Relaxed structures from a DFT study of N(CH3)2 adsorbed on Ni-terminated δ-Ni2Si(100) (axes b < a < c)

They can include metastable forms and reference structures, such as a clean host or a free molecule. Learned potentials proposed many of the starting structures, and made any amorphous part.

A slab (C2H6NNi48Si24), relaxed in rev-vdW-DF2 with the first 32 atoms held:
81
Lattice="10.2355 0 0 -0.551 10.2207 0 0 0 22.5" pbc="T T F"
Ni 0.311 1.679 6
Ni 7.85 4.234 6
Ni 5.154 6.789 6
Ni 2.457 9.344 6
Ni 4.737 0.949 6.646
Ni 2.041 3.504 6.646
Ni 9.58 6.059 6.646
Ni 6.883 8.614 6.646
Si 9.008 0.055 6.872
Si 6.311 2.61 6.872
Si 3.615 5.165 6.872
Si 0.918 7.72 6.872
Si 2.542 1.332 7.232
Si -0.155 3.887 7.232
Si 7.384 6.443 7.232
Si 4.687 8.998 7.232
Ni 8.507 2.226 7.459
Ni 5.81 4.782 7.459
Ni 3.114 7.337 7.459
Ni 0.417 9.892 7.459
Ni 6.777 0.401 8.104
Ni 4.081 2.956 8.104
Ni 1.384 5.511 8.104
Ni 8.923 8.067 8.104
Ni 0.762 2.154 8.508
Ni 8.3 4.709 8.508
Ni 5.604 7.264 8.508
Ni 2.907 9.819 8.508
Ni 9.268 0.329 9.154
Ni 6.571 2.884 9.154
Ni 3.874 5.439 9.154
Ni 1.178 7.994 9.154
Si 2.301 3.781 9.341
Si 9.842 6.334 9.341
Si 5.003 1.214 9.372
Si 7.133 8.893 9.372
Si 8.738 2.47 9.785
Si 6.031 5.024 9.789
Si 3.341 7.577 9.789
Si 0.647 10.125 9.789
Ni 2.777 1.58 9.915
Ni 0.086 4.142 9.922
Ni 7.619 6.691 9.915
Ni 4.915 9.238 9.973
Ni 7.193 0.84 10.524
Ni 4.504 3.37 10.531
Ni 9.314 8.512 10.531
Ni 1.838 5.991 10.576
Ni 0.344 1.702 11.041
Ni 7.871 4.268 11.041
Ni 5.177 6.853 11.021
Ni 2.519 9.372 11.02
Ni 4.711 0.905 11.622
Ni 2.001 3.466 11.565
Ni 9.544 6.018 11.565
Ni 6.841 8.585 11.622
Si 2.519 1.311 12.237
Ni 8.477 2.196 12.197
Ni 5.757 4.766 12.189
Si 3.514 5.075 12.239
Si 7.363 6.419 12.238
Si 0.833 7.614 12.241
Ni 0.404 9.838 12.189
Si 6.235 2.565 12.302
Si -0.188 3.852 12.253
Ni 3.059 7.28 12.329
Si 8.416 10.198 12.301
Si 4.697 9.007 12.397
Ni 6.797 0.421 12.883
Ni 4.024 2.924 12.898
Ni 1.306 5.429 12.919
Ni 8.894 8.009 12.898
N 3.955 8.226 13.895
H 5.477 6.764 14.153
H 2.421 9.675 14.151
C 4.797 7.375 14.756
C 3.065 9.026 14.755
H 4.151 6.702 15.342
H 2.424 8.349 15.343
H 5.389 8 15.447
H 3.661 9.65 15.445

A slab (C2H6NNi48Si24), relaxed in rev-vdW-DF2 with the first 32 atoms held:
81
Lattice="10.2355 0 0 -0.551 10.2207 0 0 0 22.5" pbc="T T F"
Ni 0.311 1.679 6
Ni 7.85 4.234 6
Ni 5.154 6.789 6
Ni 2.457 9.344 6
Ni 4.737 0.949 6.646
Ni 2.041 3.504 6.646
Ni 9.58 6.059 6.646
Ni 6.883 8.614 6.646
Si 9.008 0.055 6.872
Si 6.311 2.61 6.872
Si 3.615 5.165 6.872
Si 0.918 7.72 6.872
Si 2.542 1.332 7.232
Si -0.155 3.887 7.232
Si 7.384 6.443 7.232
Si 4.687 8.998 7.232
Ni 8.507 2.226 7.459
Ni 5.81 4.782 7.459
Ni 3.114 7.337 7.459
Ni 0.417 9.892 7.459
Ni 6.777 0.401 8.104
Ni 4.081 2.956 8.104
Ni 1.384 5.511 8.104
Ni 8.923 8.067 8.104
Ni 0.762 2.154 8.508
Ni 8.3 4.709 8.508
Ni 5.604 7.264 8.508
Ni 2.907 9.819 8.508
Ni 9.268 0.329 9.154
Ni 6.571 2.884 9.154
Ni 3.874 5.439 9.154
Ni 1.178 7.994 9.154
Si 5.001 1.22 9.337
Si 2.294 3.779 9.328
Si 9.841 6.327 9.328
Si 7.139 8.892 9.337
Si 8.73 2.462 9.783
Si 6.043 5.012 9.796
Si 3.334 7.57 9.79
Si 0.634 10.137 9.796
Ni 2.779 1.577 9.897
Ni 0.078 4.133 9.946
Ni 7.615 6.692 9.898
Ni 4.913 9.236 9.92
Ni 7.178 0.825 10.524
Ni 4.486 3.395 10.531
Ni 9.339 8.495 10.531
Ni 1.799 5.95 10.566
Ni 5.183 6.815 11.044
Ni 2.481 9.375 11.044
Ni 0.353 1.745 11.078
Ni 7.914 4.279 11.078
Ni 4.712 0.916 11.563
Ni 2.006 3.505 11.552
Ni 9.582 6.025 11.552
Ni 6.852 8.587 11.563
Si 2.522 1.313 12.203
Ni 8.445 2.161 12.176
Ni 5.783 4.738 12.216
Si 7.366 6.421 12.203
Ni 3.079 7.299 12.229
Si 4.657 8.966 12.248
Ni 0.375 9.863 12.215
Si 6.23 2.522 12.298
Si 10.027 3.831 12.341
Si 3.552 5.092 12.252
Si 0.85 7.654 12.251
Si 8.373 10.189 12.298
Ni 6.721 0.342 12.9
Ni 4.033 2.91 12.88
Ni 8.88 8.016 12.879
Ni 1.364 5.491 12.991
N 0.199 4.265 14.102
H 1.646 2.724 14.351
H 8.825 5.634 14.355
C 0.895 3.262 14.939
C 9.399 4.908 14.94
H 0.168 2.538 15.348
H 8.711 4.146 15.347
H 1.401 3.771 15.774
H 9.882 5.436 15.778

A slab (C2H6NNi48Si24), relaxed in rev-vdW-DF2 with the first 32 atoms held:
81
Lattice="10.2355 0 0 -0.551 10.2207 0 0 0 22.5" pbc="T T F"
Ni 0.311 1.679 6
Ni 7.85 4.234 6
Ni 5.154 6.789 6
Ni 2.457 9.344 6
Ni 4.737 0.949 6.646
Ni 2.041 3.504 6.646
Ni 9.58 6.059 6.646
Ni 6.883 8.614 6.646
Si 9.008 0.055 6.872
Si 6.311 2.61 6.872
Si 3.615 5.165 6.872
Si 0.918 7.72 6.872
Si 2.542 1.332 7.232
Si -0.155 3.887 7.232
Si 7.384 6.443 7.232
Si 4.687 8.998 7.232
Ni 8.507 2.226 7.459
Ni 5.81 4.782 7.459
Ni 3.114 7.337 7.459
Ni 0.417 9.892 7.459
Ni 6.777 0.401 8.104
Ni 4.081 2.956 8.104
Ni 1.384 5.511 8.104
Ni 8.923 8.067 8.104
Ni 0.762 2.154 8.508
Ni 8.3 4.709 8.508
Ni 5.604 7.264 8.508
Ni 2.907 9.819 8.508
Ni 9.268 0.329 9.154
Ni 6.571 2.884 9.154
Ni 3.874 5.439 9.154
Ni 1.178 7.994 9.154
Si 2.286 3.763 9.195
Si 5.006 1.214 9.384
Si 9.831 6.342 9.384
Si 7.145 8.891 9.357
Si 8.72 2.462 9.803
Si 6.048 5.018 9.777
Si 3.337 7.587 9.777
Si 0.64 10.117 9.803
Ni 2.778 1.568 9.891
Ni 0.068 4.136 9.891
Ni 7.62 6.696 9.94
Ni 4.928 9.247 9.94
Ni 7.183 0.84 10.545
Ni 9.339 8.495 10.545
Ni 4.541 3.342 10.571
Ni 1.744 5.992 10.571
Ni 7.913 4.313 11.022
Ni 5.225 6.864 11.036
Ni 2.533 9.411 11.022
Ni 0.295 1.661 11.102
Ni 2.002 3.463 11.356
Ni 4.669 0.981 11.649
Ni 9.615 5.992 11.649
Ni 6.892 8.624 11.592
Si 3.636 5.188 11.779
Si 2.476 1.331 12.21
Ni 8.394 2.239 12.231
Si -0.152 3.822 12.21
Ni 5.823 4.763 12.209
Ni 3.095 7.348 12.209
Ni 0.436 9.78 12.231
Si 8.98 0.026 12.297
Si 7.398 6.447 12.272
Si 4.691 9.012 12.272
Si 6.116 2.547 12.435
Si 0.866 7.522 12.435
Ni 6.751 0.381 12.917
Ni 8.904 8.039 12.917
Ni 3.773 3.16 12.987
Ni 1.604 5.215 12.987
N 2.635 4.132 14.327
H 1.179 2.594 14.556
H 4.086 5.663 14.633
C 1.803 3.253 15.172
C 3.447 4.989 15.218
H 2.441 2.626 15.822
H 1.143 3.857 15.822
H 4.091 4.368 15.868
H 2.793 5.598 15.868
